Relaxed structures from a DFT study of these cases:
- a bilayer of α-In2Se3 (fourfold side down) on α-In2Se3 (fourfold side up) in AcBbA BcCaB stacking; under a vertical pressure of 2 GPa, sites lettered from the bottom, anions in capitals
- a bilayer of α-In2Se3 (fourfold side down) on α-In2Se3 (fourfold side up) midway between AcBbA BcCaB and AcBbA CaAbC stacking; under a vertical pressure of 2 GPa, sites lettered from the bottom, anions in capitals
- a bilayer of α-In2Se3 (fourfold side down) on α-In2Se3 (fourfold side up) in AcBbA AbBcA stacking; under a vertical pressure of 2 GPa, sites lettered from the bottom, anions in capitals
- a bilayer of α-In2Se3 (fourfold side down) on α-In2Se3 (fourfold side up) sliding from AcBbA BcCaB to AcBbA CaAbC stacking; under a vertical pressure of 2 GPa, sites lettered from the bottom, anions in capitals
- a bilayer of α-In2Se3 (fourfold side down) on α-In2Se3 (fourfold side up) with its upper layer shifted 5/12 of the cell's long diagonal from AcBbA AbBcA stacking; under a vertical pressure of 2 GPa, sites lettered from the bottom, anions in capitals

They can include metastable forms, forms that only their symmetry keeps from distorting, and reference structures, such as a clean host or a free molecule. Many lattices were held, and may come from another functional.

A free-standing sheet (4 In and 6 Se atoms), relaxed in r2SCAN+rVV10 under a vertical pressure of 2 GPa:
10
Lattice="3.4881 -2.0138 0 3.4881 2.0138 0 0 0 31" pbc="T T F"
Se 0 0 7.044
In 4.651 0 8.338
Se 2.325 0 9.998
In 2.325 0 12.493
Se 0 0 13.719
Se 0 0 17.281
In 2.325 0 18.507
Se 2.325 0 21.002
In 4.651 0 22.662
Se 0 0 23.956

A free-standing sheet (4 In and 6 Se atoms), relaxed in r2SCAN+rVV10 with the layers' lateral shift held under a vertical pressure of 2 GPa:
10
Lattice="3.4881 -2.0138 0 3.4881 2.0138 0 0 0 31" pbc="T T F"
Se 0.973 0 7.676
In 5.672 0 8.955
Se 2.898 0 10.81
In 1.028 0 12.702
Se 5.705 0 13.972
Se 1.093 0 16.782
In 3.416 0 18.002
Se 3.522 0 20.495
In 5.869 0 22.156
Se 1.215 0 23.45

A free-standing sheet (4 In and 6 Se atoms), relaxed in r2SCAN+rVV10 under a vertical pressure of 2 GPa:
10
Lattice="3.4881 -2.0138 0 3.4881 2.0138 0 0 0 31" pbc="T T F"
Se 0 0 7.415
In 4.651 0 8.709
Se 2.325 0 10.369
In 2.325 0 12.863
Se 0 0 14.085
Se 2.325 0 16.917
In 4.651 0 18.137
Se 4.651 0 20.63
In 0 0 22.291
Se 2.325 0 23.584

A free-standing sheet (4 In and 6 Se atoms), relaxed in r2SCAN+rVV10 with the layers' lateral shift held under a vertical pressure of 2 GPa:
10
Lattice="3.4881 -2.0138 0 3.4881 2.0138 0 0 0 31" pbc="T T F"
Se 6.872 0 7.411
In 4.542 0 8.705
Se 2.261 0 10.369
In 2.467 0 12.856
Se 0.136 0 14.079
Se 2.67 0 16.93
In 4.989 0 18.152
Se 5.348 0 20.622
In 0.769 0 22.292
Se 3.083 0 23.585

A free-standing sheet (4 In and 6 Se atoms), relaxed in r2SCAN+rVV10 with the layers' lateral shift held under a vertical pressure of 2 GPa:
10
Lattice="3.4881 -2.0138 0 3.4881 2.0138 0 0 0 31" pbc="T T F"
Se 6.95 0 7.348
In 4.623 0 8.642
Se 2.303 0 10.303
In 2.368 0 12.797
Se 0.034 0 14.02
Se 3.522 0 16.98
In 5.856 0 18.203
Se 5.791 0 20.697
In 1.135 0 22.358
Se 3.462 0 23.652

A free-standing sheet (4 In and 6 Se atoms), relaxed in rev-vdW-DF2 under a vertical pressure of 2 GPa:
10
Lattice="3.5131 -2.0283 0 3.5131 2.0283 0 0 0 31" pbc="T T F"
Se 0 0 7.014
In 4.684 0 8.328
Se 2.342 0 9.982
In 2.342 0 12.505
Se 0 0 13.754
Se 0 0 17.246
In 2.342 0 18.495
Se 2.342 0 21.018
In 4.684 0 22.672
Se 0 0 23.986

A free-standing sheet (4 In and 6 Se atoms), relaxed in rev-vdW-DF2 with the layers' lateral shift held under a vertical pressure of 2 GPa:
10
Lattice="3.5131 -2.0283 0 3.5131 2.0283 0 0 0 31" pbc="T T F"
Se 0.989 0 7.693
In 5.718 0 8.99
Se 2.948 0 10.852
In 1.014 0 12.725
Se 5.726 0 14.027
Se 1.081 0 16.713
In 3.42 0 17.953
Se 3.558 0 20.475
In 5.927 0 22.127
Se 1.238 0 23.445

A free-standing sheet (4 In and 6 Se atoms), relaxed in rev-vdW-DF2 under a vertical pressure of 2 GPa:
10
Lattice="3.5131 -2.0283 0 3.5131 2.0283 0 0 0 31" pbc="T T F"
Se 0 0 7.401
In 4.684 0 8.715
Se 2.342 0 10.369
In 2.342 0 12.89
Se 0 0 14.138
Se 2.342 0 16.866
In 4.684 0 18.109
Se 4.684 0 20.63
In 0 0 22.284
Se 2.342 0 23.598

A free-standing sheet (4 In and 6 Se atoms), relaxed in rev-vdW-DF2 with the layers' lateral shift held under a vertical pressure of 2 GPa:
10
Lattice="3.5131 -2.0283 0 3.5131 2.0283 0 0 0 31" pbc="T T F"
Se 0.937 0 7.814
In 5.667 0 9.113
Se 2.93 0 10.957
In 1.068 0 12.866
Se 5.792 0 14.164
Se 1.514 0 16.862
In 3.865 0 18.163
Se 5.906 0 20.001
In 1.698 0 21.882
Se 3.997 0 23.179

A free-standing sheet (4 In and 6 Se atoms), relaxed in rev-vdW-DF2 with the layers' lateral shift held under a vertical pressure of 2 GPa:
10
Lattice="3.5131 -2.0283 0 3.5131 2.0283 0 0 0 31" pbc="T T F"
Se 6.994 0 7.332
In 4.649 0 8.646
Se 2.315 0 10.301
In 2.394 0 12.822
Se 0.042 0 14.069
Se 3.555 0 16.931
In 5.908 0 18.178
Se 5.828 0 20.699
In 1.136 0 22.354
Se 3.481 0 23.668

A free-standing sheet (4 In and 6 Se atoms), relaxed in optB86b-vdW under a vertical pressure of 2 GPa:
10
Lattice="3.505 -2.0236 0 3.505 2.0236 0 0 0 31" pbc="T T F"
Se 0 0 7.012
In 4.673 0 8.329
Se 2.337 0 9.983
In 2.337 0 12.503
Se 0 0 13.756
Se 0 0 17.244
In 2.337 0 18.497
Se 2.337 0 21.017
In 4.673 0 22.671
Se 0 0 23.988

A free-standing sheet (4 In and 6 Se atoms), relaxed in optB86b-vdW with the layers' lateral shift held under a vertical pressure of 2 GPa:
10
Lattice="3.505 -2.0236 0 3.505 2.0236 0 0 0 31" pbc="T T F"
Se 0.989 0 7.693
In 5.705 0 8.993
Se 2.952 0 10.852
In 1.005 0 12.718
Se 5.705 0 14.024
Se 1.069 0 16.713
In 3.402 0 17.956
Se 3.555 0 20.475
In 5.92 0 22.128
Se 1.242 0 23.449

A free-standing sheet (4 In and 6 Se atoms), relaxed in optB86b-vdW under a vertical pressure of 2 GPa:
10
Lattice="3.505 -2.0236 0 3.505 2.0236 0 0 0 31" pbc="T T F"
Se 0 0 7.395
In 4.673 0 8.712
Se 2.337 0 10.367
In 2.337 0 12.886
Se 0 0 14.136
Se 2.337 0 16.867
In 4.673 0 18.114
Se 4.673 0 20.632
In 0 0 22.287
Se 2.337 0 23.604

A free-standing sheet (4 In and 6 Se atoms), relaxed in optB86b-vdW with the layers' lateral shift held under a vertical pressure of 2 GPa:
10
Lattice="3.505 -2.0236 0 3.505 2.0236 0 0 0 31" pbc="T T F"
Se 0.94 0 7.814
In 5.657 0 9.116
Se 2.933 0 10.96
In 1.057 0 12.859
Se 5.77 0 14.161
Se 1.507 0 16.863
In 3.854 0 18.167
Se 5.901 0 20.001
In 1.691 0 21.879
Se 3.987 0 23.179

A free-standing sheet (4 In and 6 Se atoms), relaxed in optB86b-vdW with the layers' lateral shift held under a vertical pressure of 2 GPa:
10
Lattice="3.505 -2.0236 0 3.505 2.0236 0 0 0 31" pbc="T T F"
Se 6.975 0 7.329
In 4.636 0 8.645
Se 2.307 0 10.301
In 2.393 0 12.819
Se 0.045 0 14.069
Se 3.55 0 16.931
In 5.898 0 18.181
Se 5.812 0 20.699
In 1.131 0 22.355
Se 3.47 0 23.671

A free-standing sheet (4 In and 6 Se atoms), relaxed in LDA under a vertical pressure of 2 GPa:
10
Lattice="3.4482 -1.9908 0 3.4482 1.9908 0 0 0 31" pbc="T T F"
Se 0 0 7.154
In 4.598 0 8.45
Se 2.299 0 10.07
In 2.299 0 12.555
Se 0 0 13.787
Se 0 0 17.213
In 2.299 0 18.445
Se 2.299 0 20.93
In 4.598 0 22.55
Se 0 0 23.846

A free-standing sheet (4 In and 6 Se atoms), relaxed in LDA with the layers' lateral shift held under a vertical pressure of 2 GPa:
10
Lattice="3.4482 -1.9908 0 3.4482 1.9908 0 0 0 31" pbc="T T F"
Se 0.975 0 7.863
In 5.609 0 9.139
Se 2.933 0 10.961
In 0.976 0 12.776
Se 5.598 0 14.072
Se 1.064 0 16.66
In 3.362 0 17.882
Se 3.489 0 20.37
In 5.813 0 21.987
Se 1.213 0 23.29

A free-standing sheet (4 In and 6 Se atoms), relaxed in LDA under a vertical pressure of 2 GPa:
10
Lattice="3.4482 -1.9908 0 3.4482 1.9908 0 0 0 31" pbc="T T F"
Se 0 0 7.55
In 4.598 0 8.845
Se 2.299 0 10.466
In 2.299 0 12.95
Se 0 0 14.183
Se 2.299 0 16.82
In 4.598 0 18.05
Se 4.598 0 20.533
In 0 0 22.154
Se 2.299 0 23.449

A free-standing sheet (4 In and 6 Se atoms), relaxed in LDA with the layers' lateral shift held under a vertical pressure of 2 GPa:
10
Lattice="3.4482 -1.9908 0 3.4482 1.9908 0 0 0 31" pbc="T T F"
Se 6.786 0 7.545
In 4.483 0 8.84
Se 2.226 0 10.464
In 2.45 0 12.939
Se 0.146 0 14.174
Se 2.673 0 16.833
In 4.971 0 18.064
Se 5.273 0 20.531
In 0.73 0 22.158
Se 3.019 0 23.453

A free-standing sheet (4 In and 6 Se atoms), relaxed in LDA with the layers' lateral shift held under a vertical pressure of 2 GPa:
10
Lattice="3.4482 -1.9908 0 3.4482 1.9908 0 0 0 31" pbc="T T F"
Se 6.868 0 7.483
In 4.567 0 8.778
Se 2.273 0 10.399
In 2.346 0 12.883
Se 0.037 0 14.115
Se 3.485 0 16.885
In 5.794 0 18.117
Se 5.722 0 20.601
In 1.119 0 22.222
Se 3.42 0 23.517

A free-standing sheet (4 In and 6 Se atoms), relaxed in r2SCAN+rVV10 with the layers' lateral shift held under a vertical pressure of 2 GPa:
10
Lattice="3.4881 -2.0138 0 3.4881 2.0138 0 0 0 31" pbc="T T F"
Se 3.42 1.852 7.365
In 4.577 -0.172 8.659
Se 2.272 -0.104 10.328
In 2.429 0.223 12.799
Se 3.579 -1.799 14.023
Se 3.579 0.289 16.977
In 5.917 0.281 18.201
Se 5.761 0.608 20.672
In 4.577 -1.339 22.341
Se 3.42 0.665 23.635
